Relaxed structures from a DFT study of the reaction O-H* + O-SiHCl2* → (O)2SiHCl* + HCl (later ligand exchange; following O-H* + SiHCl3 → O-SiHCl2* + HCl; the grafted Si is bonded to one O of the surface) on amorphous InGaZnO4 with 6.9 OH per nm²

They can include metastable forms and reference structures, such as a clean host or a free molecule. Learned potentials proposed many of the starting structures, and made any amorphous part.

A slab (Cl2Ga12H14In12O55SiZn12), relaxed in r2SCAN+rVV10 with the first 49 atoms held:
108
Lattice="10.829 0 0 0.3179 10.7511 0 0 0 27.5" pbc="T T F"
H 6.159 1.301 6.038
H 9.985 6.903 6
O 6.706 1.677 6.732
H 1.831 8.44 6.737
O 10.09 6.826 6.95
O 8.868 9.608 7.05
H 6.772 5.285 7.134
O 2.513 8.651 7.381
H 3.297 10.146 7.561
Zn 3.717 7.121 7.902
Zn 6.086 3.032 8.03
O 6.423 4.947 7.963
O 2.601 5.678 8.016
In 7.698 0.346 8.124
Zn 0.766 6.134 8.088
Ga 9.493 8.29 8.071
O 3.888 10.652 8.162
O 5.386 7.717 8.442
O 4.489 2.702 9.114
O 0.259 7.92 9.051
O 1.716 3.176 9.243
Zn 1.709 9.127 9.236
Ga 4.83 9.322 9.173
O 7.258 2.042 9.269
In 2.622 1.39 9.402
H 9.552 5.044 9.396
O 10.501 5.272 9.447
O 6.345 10.305 9.376
O 8.415 7.617 9.45
In 3.377 4.463 9.578
In 6.727 6.307 9.645
O 9.246 10.389 9.787
O 0.994 0.127 9.881
O 3.435 8.629 10.243
In 5.629 1.426 10.6
O 8.09 4.944 10.619
O 4.987 5.459 10.582
Ga 10.218 0.599 10.681
O 9.913 2.411 10.734
Zn 8.079 2.971 10.749
In 10.23 7.105 10.838
In 7.68 9.351 10.783
In 0.573 3.853 10.89
O 3.678 0.929 11.12
O 2.184 5.177 11.183
Zn 4.381 7.154 11.381
O 6.287 7.765 11.385
O 6.467 2.804 11.964
Zn 2.419 8.977 11.968
O 0.557 8.51 11.887
O 6.578 0.073 11.968
O 1.544 2.361 12.115
O 10.398 5.536 12.208
Zn 5.671 4.571 12.293
Ga 8.682 4.971 12.439
O 9.971 0.343 12.525
O 8.757 8.317 12.476
Ga 2.904 1.193 12.868
O 3.309 7.317 12.906
Ga 7.1 7.528 13.061
Ga 10.278 9.342 13.104
O 8.912 3.296 13.205
O 7.183 5.709 13.212
In 2.318 5.42 13.28
O 3.061 10.105 13.321
In 10.761 2.18 13.447
In 6.569 1.276 13.587
O 4.271 4.599 13.667
O 4.469 1.648 13.874
O 6.016 8.438 14.217
Zn 4.104 8.617 14.151
O 1.64 1.332 14.448
O 0.981 4.063 14.524
Ga 4.752 3.231 14.77
O 1.339 6.59 14.817
O 10.804 9.6 14.851
O 7.512 -0.001 14.964
O 6.623 2.944 15.007
Ga 8.422 3.377 15.019
Zn 1.888 10.291 15.187
H 1.862 7.282 15.273
O 9.758 2.128 15.453
O 9.136 4.977 15.523
Ga 7.021 9.218 15.545
Ga 0.229 5.361 15.743
O 2.919 8.69 15.733
Zn 9.245 0.327 15.768
O 8.327 7.974 15.787
In 1.515 2.556 16.093
O 3.638 3.153 16.273
Zn 10.277 8.45 16.336
Ga 8.531 6.344 16.636
H 3.392 8.81 16.564
H 3.765 3.856 16.919
O 5.837 9.52 16.919
O 1.453 0.67 17.009
O 10.362 6.672 16.977
O 0.979 4.275 17.178
O 10.06 10.113 17.392
H 0.668 0.416 17.519
O 7.249 5.729 17.716
H 0.508 4.327 18.015
H 9.431 10.068 18.119
Cl 6.667 1.289 18.179
H 6.889 6.425 18.273
Si 6.096 10.197 18.333
H 4.87 10.329 19.129
Cl 7.423 9.025 19.424

A slab (Cl2Ga12H14In12O55SiZn12), relaxed in r2SCAN+rVV10 with the first 49 atoms held:
108
Lattice="10.829 0 0 0.3179 10.7511 0 0 0 27.5" pbc="T T F"
H 6.159 1.301 6.038
H 9.985 6.903 6
O 6.706 1.677 6.732
H 1.831 8.44 6.737
O 10.09 6.826 6.95
O 8.868 9.608 7.05
H 6.772 5.285 7.134
O 2.513 8.651 7.381
H 3.297 10.146 7.561
Zn 3.717 7.121 7.902
Zn 6.086 3.032 8.03
O 6.423 4.947 7.963
O 2.601 5.678 8.016
In 7.698 0.346 8.124
Zn 0.766 6.134 8.088
Ga 9.493 8.29 8.071
O 3.888 10.652 8.162
O 5.386 7.717 8.442
O 4.489 2.702 9.114
O 0.259 7.92 9.051
O 1.716 3.176 9.243
Zn 1.709 9.127 9.236
Ga 4.83 9.322 9.173
O 7.258 2.042 9.269
In 2.622 1.39 9.402
H 9.552 5.044 9.396
O 10.501 5.272 9.447
O 6.345 10.305 9.376
O 8.415 7.617 9.45
In 3.377 4.463 9.578
In 6.727 6.307 9.645
O 9.246 10.389 9.787
O 0.994 0.127 9.881
O 3.435 8.629 10.243
In 5.629 1.426 10.6
O 8.09 4.944 10.619
O 4.987 5.459 10.582
Ga 10.218 0.599 10.681
O 9.913 2.411 10.734
Zn 8.079 2.971 10.749
In 10.23 7.105 10.838
In 7.68 9.351 10.783
In 0.573 3.853 10.89
O 3.678 0.929 11.12
O 2.184 5.177 11.183
Zn 4.381 7.154 11.381
O 6.287 7.765 11.385
O 6.467 2.804 11.964
Zn 2.419 8.977 11.968
O 0.556 8.51 11.887
O 6.589 0.078 11.97
O 1.539 2.358 12.115
O 10.399 5.54 12.209
Zn 5.671 4.569 12.287
Ga 8.679 4.982 12.434
O 9.962 0.342 12.525
O 8.756 8.312 12.482
Ga 2.894 1.187 12.867
O 3.312 7.322 12.906
Ga 7.089 7.535 13.063
Ga 10.274 9.339 13.099
O 8.907 3.308 13.201
O 7.182 5.713 13.215
In 2.316 5.431 13.273
O 3.058 10.105 13.319
In 10.75 2.182 13.442
In 6.545 1.261 13.603
O 4.254 4.586 13.638
O 4.455 1.646 13.882
O 6.02 8.441 14.211
Zn 4.102 8.619 14.172
O 1.613 1.319 14.446
O 0.967 4.063 14.518
Ga 4.728 3.24 14.766
O 1.341 6.596 14.81
O 10.765 9.599 14.857
O 7.442 0.006 15.035
O 6.605 2.951 15.025
Ga 8.406 3.389 15.006
Zn 1.877 10.285 15.199
H 1.867 7.286 15.274
O 9.731 2.132 15.446
O 9.121 4.994 15.523
Ga 6.901 9.236 15.635
Zn 9.214 0.325 15.733
Ga 0.236 5.37 15.73
O 2.883 8.686 15.729
O 8.227 8.006 15.969
In 1.496 2.551 16.087
O 3.609 3.15 16.27
Zn 10.24 8.48 16.358
H 3.429 8.815 16.518
Cl 4.843 6.122 16.6
Ga 8.563 6.351 16.66
H 3.641 3.979 16.767
O 5.568 9.516 16.832
O 1.418 0.676 17.012
O 10.377 6.691 16.966
H 5.53 10.426 17.141
O 0.976 4.285 17.163
O 10.017 10.149 17.401
H 0.636 0.43 17.528
O 7.493 5.672 17.945
H 0.554 4.369 18.023
H 9.368 10.1 18.108
Si 5.954 5.761 18.319
H 5.447 4.499 18.879
Cl 5.542 7.256 19.64

A slab (Cl2Ga12H14In12O55SiZn12), relaxed in r2SCAN+rVV10 with the first 49 atoms held:
108
Lattice="10.829 0 0 0.3179 10.7511 0 0 0 27.5" pbc="T T F"
H 6.159 1.301 6.038
H 9.985 6.903 6
O 6.706 1.677 6.732
H 1.831 8.44 6.737
O 10.09 6.826 6.95
O 8.868 9.608 7.05
H 6.772 5.285 7.134
O 2.513 8.651 7.381
H 3.297 10.146 7.561
Zn 3.717 7.121 7.902
Zn 6.086 3.032 8.03
O 6.423 4.947 7.963
O 2.601 5.678 8.016
In 7.698 0.346 8.124
Zn 0.766 6.134 8.088
Ga 9.493 8.29 8.071
O 3.888 10.652 8.162
O 5.386 7.717 8.442
O 4.489 2.702 9.114
O 0.259 7.92 9.051
O 1.716 3.176 9.243
Zn 1.709 9.127 9.236
Ga 4.83 9.322 9.173
O 7.258 2.042 9.269
In 2.622 1.39 9.402
H 9.552 5.044 9.396
O 10.501 5.272 9.447
O 6.345 10.305 9.376
O 8.415 7.617 9.45
In 3.377 4.463 9.578
In 6.727 6.307 9.645
O 9.246 10.389 9.787
O 0.994 0.127 9.881
O 3.435 8.629 10.243
In 5.629 1.426 10.6
O 8.09 4.944 10.619
O 4.987 5.459 10.582
Ga 10.218 0.599 10.681
O 9.913 2.411 10.734
Zn 8.079 2.971 10.749
In 10.23 7.105 10.838
In 7.68 9.351 10.783
In 0.573 3.853 10.89
O 3.678 0.929 11.12
O 2.184 5.177 11.183
Zn 4.381 7.154 11.381
O 6.287 7.765 11.385
O 6.467 2.804 11.964
Zn 2.419 8.977 11.968
O 0.559 8.509 11.884
O 6.597 0.082 11.967
O 1.538 2.361 12.119
O 10.397 5.541 12.211
Zn 5.666 4.566 12.29
Ga 8.675 4.983 12.434
O 9.963 0.345 12.524
O 8.76 8.314 12.474
Ga 2.896 1.19 12.866
O 3.311 7.316 12.909
Ga 7.095 7.541 13.068
Ga 10.277 9.341 13.092
O 8.912 3.316 13.211
O 7.18 5.717 13.218
In 2.309 5.426 13.277
O 3.051 10.107 13.32
In 10.753 2.182 13.448
In 6.544 1.258 13.602
O 4.241 4.564 13.632
O 4.459 1.642 13.87
O 6.019 8.482 14.189
Zn 4.103 8.619 14.162
O 1.623 1.329 14.451
O 0.965 4.063 14.533
Ga 4.727 3.23 14.772
O 1.336 6.594 14.819
O 10.783 9.609 14.845
O 6.604 2.945 15.023
Ga 8.405 3.376 15.014
O 7.435 0.015 15.05
Zn 1.886 10.292 15.195
H 1.872 7.277 15.278
O 9.732 2.12 15.446
O 9.117 4.959 15.588
Ga 6.936 9.217 15.62
Zn 9.216 0.317 15.733
O 2.902 8.696 15.731
Ga 0.242 5.359 15.754
O 8.278 7.971 15.815
In 1.5 2.549 16.1
O 3.621 3.062 16.269
Cl 4.954 6.096 16.345
Zn 10.269 8.463 16.316
H 3.434 8.803 16.53
Ga 8.568 6.37 16.649
O 1.405 0.667 17.017
H 3.817 3.68 16.986
O 10.383 6.693 16.974
O 5.714 9.374 16.954
O 0.972 4.272 17.186
H 5.646 10.276 17.281
O 10.004 10.113 17.387
H 0.618 0.417 17.522
H 0.535 4.342 18.039
O 7.454 5.924 18
H 9.354 10.056 18.093
Si 5.88 5.979 18.189
Cl 5.21 4.214 19.024
H 5.387 7.07 19.035

A slab (ClGa12H13In12O55SiZn12), relaxed in r2SCAN+rVV10 with the first 49 atoms held:
106
Lattice="10.829 0 0 0.3179 10.7511 0 0 0 27.5" pbc="T T F"
H 6.159 1.301 6.038
H 9.985 6.903 6
O 6.706 1.677 6.732
H 1.831 8.44 6.737
O 10.09 6.826 6.95
O 8.868 9.608 7.05
H 6.772 5.285 7.134
O 2.513 8.651 7.381
H 3.297 10.146 7.561
Zn 3.717 7.121 7.902
Zn 6.086 3.032 8.03
O 6.423 4.947 7.963
O 2.601 5.678 8.016
In 7.698 0.346 8.124
Zn 0.766 6.134 8.088
Ga 9.493 8.29 8.071
O 3.888 10.652 8.162
O 5.386 7.717 8.442
O 4.489 2.702 9.114
O 0.259 7.92 9.051
O 1.716 3.176 9.243
Zn 1.709 9.127 9.236
Ga 4.83 9.322 9.173
O 7.258 2.042 9.269
In 2.622 1.39 9.402
H 9.552 5.044 9.396
O 10.501 5.272 9.447
O 6.345 10.305 9.376
O 8.415 7.617 9.45
In 3.377 4.463 9.578
In 6.727 6.307 9.645
O 9.246 10.389 9.787
O 0.994 0.127 9.881
O 3.435 8.629 10.243
In 5.629 1.426 10.6
O 8.09 4.944 10.619
O 4.987 5.459 10.582
Ga 10.218 0.599 10.681
O 9.913 2.411 10.734
Zn 8.079 2.971 10.749
In 10.23 7.105 10.838
In 7.68 9.351 10.783
In 0.573 3.853 10.89
O 3.678 0.929 11.12
O 2.184 5.177 11.183
Zn 4.381 7.154 11.381
O 6.287 7.765 11.385
O 6.467 2.804 11.964
Zn 2.419 8.977 11.968
O 0.569 8.501 11.881
O 6.588 0.079 11.971
O 1.535 2.362 12.118
O 10.4 5.538 12.215
Zn 5.676 4.576 12.291
Ga 8.678 4.978 12.433
O 8.776 8.321 12.419
O 9.96 0.343 12.519
Ga 2.888 1.192 12.86
O 3.298 7.317 12.904
Ga 7.135 7.548 13.088
Ga 10.279 9.336 13.077
O 8.909 3.305 13.202
O 7.186 5.717 13.219
In 2.304 5.428 13.276
O 3.041 10.109 13.325
In 10.749 2.172 13.446
In 6.524 1.249 13.602
O 4.258 4.605 13.658
O 4.44 1.646 13.877
Zn 4.095 8.616 14.146
O 5.997 8.509 14.162
O 1.636 1.345 14.452
O 0.944 4.059 14.534
Ga 4.718 3.234 14.759
O 10.816 9.63 14.814
O 1.354 6.57 14.851
O 6.587 2.934 15.011
Ga 8.389 3.334 15.001
O 7.409 0.029 15.076
Zn 1.889 10.299 15.176
H 1.884 7.267 15.295
O 8.4 7.893 15.325
O 9.725 2.092 15.434
Ga 7.05 9.151 15.536
O 9.094 4.893 15.61
O 2.916 8.695 15.737
Zn 9.206 0.302 15.763
Ga 0.213 5.34 15.759
In 1.492 2.552 16.101
Zn 10.321 8.424 16.222
O 3.606 3.181 16.267
Ga 8.5 6.414 16.444
H 3.367 8.793 16.583
H 3.689 3.932 16.864
O 10.304 6.683 16.92
O 1.392 0.663 17
O 6.146 8.923 17.097
O 0.967 4.275 17.197
O 9.95 10.008 17.342
H 0.632 0.409 17.542
O 7.098 6.418 17.571
H 0.502 4.322 18.037
H 9.307 9.872 18.048
Si 6.46 7.774 18.18
H 5.253 7.452 18.96
Cl 7.847 8.562 19.536

A slab (ClGa12H13In12O55SiZn12), relaxed in r2SCAN+rVV10 with the first 49 atoms held:
106
Lattice="10.829 0 0 0.3179 10.7511 0 0 0 27.5" pbc="T T F"
H 6.159 1.301 6.038
H 9.985 6.903 6
O 6.706 1.677 6.732
H 1.832 8.44 6.737
O 10.09 6.826 6.95
O 8.868 9.608 7.05
H 6.772 5.285 7.134
O 2.513 8.651 7.381
H 3.297 10.146 7.561
Zn 3.717 7.121 7.902
Zn 6.086 3.032 8.03
O 6.423 4.947 7.963
O 2.601 5.678 8.016
In 7.698 0.346 8.124
Zn 0.766 6.134 8.088
Ga 9.493 8.29 8.071
O 3.888 10.652 8.162
O 5.386 7.717 8.442
O 4.489 2.702 9.114
O 0.259 7.92 9.051
O 1.716 3.176 9.243
Zn 1.709 9.127 9.236
Ga 4.83 9.322 9.173
O 7.258 2.042 9.269
In 2.622 1.39 9.402
H 9.552 5.044 9.396
O 10.501 5.272 9.447
O 8.415 7.617 9.45
O 6.345 10.305 9.376
In 3.377 4.463 9.578
In 6.727 6.307 9.645
O 9.246 10.39 9.787
O 0.994 0.127 9.881
O 3.435 8.628 10.243
In 5.629 1.426 10.6
O 8.09 4.944 10.619
O 4.987 5.459 10.582
Ga 10.218 0.599 10.681
O 9.913 2.411 10.734
Zn 8.079 2.971 10.749
In 10.23 7.105 10.838
In 7.68 9.351 10.783
In 0.573 3.853 10.89
O 3.678 0.929 11.12
O 2.184 5.177 11.183
Zn 4.381 7.154 11.381
O 6.286 7.765 11.385
O 6.467 2.804 11.964
Zn 2.419 8.978 11.968
O 0.564 8.508 11.877
O 6.587 0.075 11.979
O 1.531 2.356 12.119
O 10.403 5.542 12.211
Zn 5.678 4.573 12.284
Ga 8.68 4.986 12.43
O 8.763 8.324 12.43
O 9.957 0.347 12.519
Ga 2.888 1.194 12.86
O 3.293 7.318 12.898
Ga 7.119 7.546 13.092
Ga 10.271 9.34 13.07
O 8.919 3.316 13.192
O 7.185 5.717 13.219
In 2.305 5.43 13.271
O 3.038 10.114 13.323
In 10.75 2.174 13.456
In 6.503 1.231 13.619
O 4.258 4.608 13.643
O 4.432 1.658 13.885
O 5.973 8.476 14.19
Zn 4.067 8.608 14.159
O 1.64 1.354 14.46
O 0.972 4.053 14.537
Ga 4.729 3.254 14.757
O 1.296 6.591 14.788
O 10.777 9.647 14.815
O 6.593 2.933 15.001
Ga 8.39 3.342 14.985
O 7.335 0.004 15.136
H 1.827 7.301 15.217
Zn 1.852 10.329 15.187
O 8.388 7.868 15.349
O 9.693 2.073 15.414
O 9.124 4.891 15.596
Ga 7.021 9.103 15.575
Zn 9.16 0.295 15.747
Ga 0.229 5.343 15.747
O 2.804 8.695 15.684
In 1.561 2.578 16.103
Zn 10.316 8.418 16.204
O 3.651 3.204 16.285
Ga 8.534 6.395 16.462
H 3.177 8.62 16.567
H 3.732 4.002 16.828
O 10.331 6.688 16.928
O 1.392 0.698 17.014
O 0.991 4.293 17.184
Cl 4.283 6.388 17.227
O 6.185 8.767 17.163
O 9.907 10.001 17.339
H 0.623 0.479 17.556
O 7.226 6.305 17.684
Si 6.033 7.356 17.918
H 0.569 4.368 18.044
H 9.257 9.915 18.041
H 5.783 7.566 19.352

A slab (ClGa12H13In12O55SiZn12), relaxed in r2SCAN+rVV10 with the first 49 atoms held:
106
Lattice="10.829 0 0 0.3179 10.7511 0 0 0 27.5" pbc="T T F"
H 6.159 1.301 6.038
H 9.985 6.903 6
O 6.706 1.677 6.732
H 1.831 8.44 6.737
O 10.09 6.826 6.95
O 8.868 9.608 7.05
H 6.772 5.285 7.134
O 2.513 8.651 7.381
H 3.297 10.146 7.561
Zn 3.717 7.121 7.902
Zn 6.086 3.032 8.03
O 6.423 4.947 7.963
O 2.601 5.678 8.016
In 7.698 0.346 8.124
Zn 0.766 6.134 8.088
Ga 9.493 8.29 8.071
O 3.888 10.652 8.162
O 5.386 7.717 8.442
O 4.489 2.702 9.114
O 0.259 7.92 9.051
O 1.716 3.176 9.243
Zn 1.709 9.127 9.236
Ga 4.83 9.322 9.173
O 7.258 2.042 9.269
In 2.622 1.39 9.402
H 9.552 5.044 9.396
O 10.501 5.272 9.447
O 6.345 10.305 9.376
O 8.415 7.617 9.45
In 3.377 4.463 9.578
In 6.727 6.307 9.645
O 9.246 10.389 9.787
O 0.994 0.127 9.881
O 3.435 8.629 10.243
In 5.629 1.426 10.6
O 8.09 4.944 10.619
O 4.987 5.459 10.582
Ga 10.218 0.599 10.681
O 9.913 2.411 10.734
Zn 8.079 2.971 10.749
In 10.23 7.105 10.838
In 7.68 9.351 10.783
In 0.573 3.853 10.89
O 3.678 0.929 11.12
O 2.184 5.177 11.183
Zn 4.381 7.154 11.381
O 6.287 7.765 11.385
O 6.467 2.804 11.964
Zn 2.419 8.977 11.968
O 0.563 8.509 11.878
O 6.586 0.075 11.979
O 1.531 2.358 12.12
O 10.402 5.542 12.212
Zn 5.678 4.573 12.287
Ga 8.679 4.986 12.43
O 8.762 8.324 12.431
O 9.957 0.348 12.519
Ga 2.888 1.194 12.859
O 3.293 7.318 12.898
Ga 7.119 7.545 13.092
Ga 10.27 9.341 13.07
O 8.92 3.318 13.196
O 7.184 5.716 13.219
In 2.306 5.428 13.271
O 3.037 10.114 13.323
In 10.75 2.174 13.457
In 6.5 1.232 13.619
O 4.255 4.604 13.643
O 4.431 1.657 13.885
O 5.972 8.474 14.191
Zn 4.066 8.606 14.161
O 1.639 1.354 14.46
O 0.969 4.051 14.541
Ga 4.727 3.252 14.76
O 1.299 6.588 14.789
O 10.776 9.647 14.814
O 6.591 2.932 15.003
Ga 8.389 3.342 14.989
O 7.334 0.004 15.136
H 1.83 7.297 15.219
Zn 1.851 10.328 15.18
O 9.692 2.073 15.417
O 8.388 7.864 15.352
O 9.122 4.888 15.61
Ga 7.022 9.103 15.574
Zn 9.157 0.295 15.748
O 2.802 8.697 15.684
Ga 0.231 5.341 15.75
In 1.553 2.574 16.106
Zn 10.319 8.419 16.204
O 3.647 3.188 16.286
Ga 8.541 6.397 16.472
H 3.178 8.633 16.568
H 3.736 3.976 16.84
O 10.34 6.69 16.929
O 1.385 0.694 17.016
Cl 4.338 6.352 17.097
O 0.991 4.29 17.189
O 6.182 8.769 17.161
O 9.901 10 17.34
H 0.613 0.477 17.554
O 7.253 6.328 17.718
Si 6.026 7.349 17.898
H 0.561 4.363 18.046
H 9.245 9.907 18.037
H 5.695 7.539 19.318
